Relaxed structures: CsLu2CAs

Superlattices of CsLu2CAs and CsSc2CAs were built with (001) interfaces. Each has n planes of Lu and then n of Sc, and n was varied. Indices refer to the conventional cell of the ordered crystal (P4mm). Each stands free: its atoms and lattice relaxed, so the two kinds of layer share one in-plane lattice. The two pure crystals are given unstrained, in the same structure.

CsLuScCAs (P4mm), 2 + 2 superlattice, relaxed in PBEsol (VASP):
{"group": "P4mm", "cell": {"a": 4.505, "c": 29.776}, "sites": [["As", "1a", 0, 0, 0.092], ["As", "1a", 0, 0, 0.3378], ["As", "1a", 0, 0, 0.5828], ["As", "1a", 0, 0, 0.8371], ["C", "1b", 0.5, 0.5, 0.1574], ["C", "1b", 0.5, 0.5, 0.4031], ["C", "1b", 0.5, 0.5, 0.6591], ["C", "1b", 0.5, 0.5, 0.9133], ["Cs", "1b", 0.5, 0.5, 0.0248], ["Cs", "1b", 0.5, 0.5, 0.2705], ["Cs", "1b", 0.5, 0.5, 0.5161], ["Cs", "1b", 0.5, 0.5, 0.7704], ["Lu", "2c", 0, 0.5, 0.6381], ["Lu", "2c", 0, 0.5, 0.8923], ["Sc", "2c", 0, 0.5, 0.1414], ["Sc", "2c", 0, 0.5, 0.3871]]}
